Relaxed structures from a DFT study of gaseous SiF3(StBu); name: (tert-butanethiolato)trifluorosilane

They can include metastable forms and fragments. An ion may have rearranged or come apart. Learned potentials proposed many of the starting structures.

The neutral form of SiF3(StBu) (4 C, 3 F, 9 H, 1 S and 1 Si atoms, singlet), relaxed in ωB97X-D3(BJ):
18
pbc="F F F"
Si -2.416 0.125 -0.875
F -2.814 0.277 0.652
F -2.631 -1.407 -1.213
F -3.46 0.936 -1.74
C 0.225 -1.34 0.245
C 0.561 0.13 -0.011
C 0.427 0.958 1.269
C 1.976 0.258 -0.586
S -0.528 0.856 -1.327
H 0.236 -1.922 -0.688
H -0.76 -1.46 0.721
H 0.973 -1.769 0.932
H -0.592 0.903 1.678
H 0.667 2.015 1.08
H 1.125 0.574 2.031
H 2.088 -0.339 -1.503
H 2.216 1.307 -0.822
H 2.707 -0.101 0.157

The cation of SiF3(StBu) (4 C, 3 F, 9 H, 1 S and 1 Si atoms, charge +1, doublet), relaxed in ωB97X-D3(BJ):
18
pbc="F F F"
Si -2.596 -0.538 -0.387
F -2.594 -0.519 1.172
F -2.331 -1.952 -0.98
F -3.857 0.141 -0.99
C 0.538 -1.252 0.219
C 0.533 0.241 -0.108
C 0.408 1.119 1.163
C 1.737 0.659 -0.96
S -0.939 0.746 -1.067
H 0.501 -1.872 -0.688
H -0.279 -1.539 0.897
H 1.481 -1.475 0.739
H -0.46 0.847 1.781
H 0.379 2.194 0.93
H 1.321 0.928 1.752
H 1.809 0.061 -1.88
H 1.703 1.727 -1.225
H 2.648 0.485 -0.368

The anion of SiF3(StBu) (4 C, 3 F, 9 H, 1 S and 1 Si atoms, charge -1, doublet), relaxed in ωB97X-D3(BJ):
18
pbc="F F F"
Si -2.205 0.235 -1.682
F -2.634 0.268 -0.119
F -1.479 -1.212 -1.759
F -3.624 -0.096 -2.386
C 0.255 -1.274 1.301
C 1.024 -0.101 0.773
C 0.614 1.277 1.195
C 1.761 -0.246 -0.523
S -1.182 1.791 -2.366
H -0.712 -1.391 0.771
H 0.022 -1.156 2.374
H 0.811 -2.218 1.166
H 0.272 1.299 2.244
H -0.215 1.652 0.561
H 1.444 1.997 1.08
H 1.084 -0.065 -1.382
H 2.576 0.494 -0.608
H 2.189 -1.256 -0.639

The neutral form of SiF2(StBu) (4 C, 2 F, 9 H, 1 S and 1 Si atoms, doublet), relaxed in ωB97X-D3(BJ):
17
pbc="F F F"
Si 2.543 0.311 0.964
F 1.993 1.61 1.731
F 4.046 0.645 0.53
C -0.97 -0.868 -1.452
C -0.253 -0.153 -0.301
C -0.808 1.262 -0.123
C -0.394 -0.965 0.989
S 1.514 -0.053 -0.843
H -0.586 -1.89 -1.586
H -0.842 -0.322 -2.4
H -2.049 -0.926 -1.233
H -1.879 1.21 0.134
H -0.285 1.799 0.682
H -0.702 1.845 -1.05
H 0.069 -1.957 0.889
H -1.463 -1.099 1.222
H 0.065 -0.449 1.848

The cation of SiF2(StBu) (4 C, 2 F, 9 H, 1 S and 1 Si atoms, charge +1, singlet), relaxed in ωB97X-D3(BJ):
17
pbc="F F F"
Si -1.687 1.616 1.335
F -2.758 2.687 1.64
F -1.153 0.947 2.625
C 0.551 -0.366 -1.842
C 0.178 -0.147 -0.373
C -0.477 -1.381 0.236
C 1.355 0.381 0.439
S -1.138 1.233 -0.535
H -0.31 -0.699 -2.439
H 1.316 -1.157 -1.879
H 0.979 0.541 -2.295
H -1.362 -1.698 -0.335
H 0.254 -2.205 0.21
H -0.757 -1.231 1.29
H 1.096 0.544 1.496
H 2.153 -0.377 0.415
H 1.759 1.311 0.013

The anion of SiF2(StBu) (4 C, 2 F, 9 H, 1 S and 1 Si atoms, charge -1, singlet), relaxed in ωB97X-D3(BJ):
17
pbc="F F F"
Si 0.528 2.838 -1.186
F 1.872 2.32 -0.322
F 0.871 1.951 -2.564
C 0.469 -0.724 -0.969
C -0.351 -0.155 0.193
C 0.521 -0.055 1.451
C -1.551 -1.07 0.473
S -1.035 1.501 -0.223
H 1.353 -0.104 -1.169
H -0.131 -0.753 -1.891
H 0.802 -1.752 -0.728
H -0.065 0.339 2.297
H 0.913 -1.053 1.73
H 1.368 0.624 1.276
H -2.171 -0.663 1.288
H -1.206 -2.08 0.767
H -2.186 -1.163 -0.422
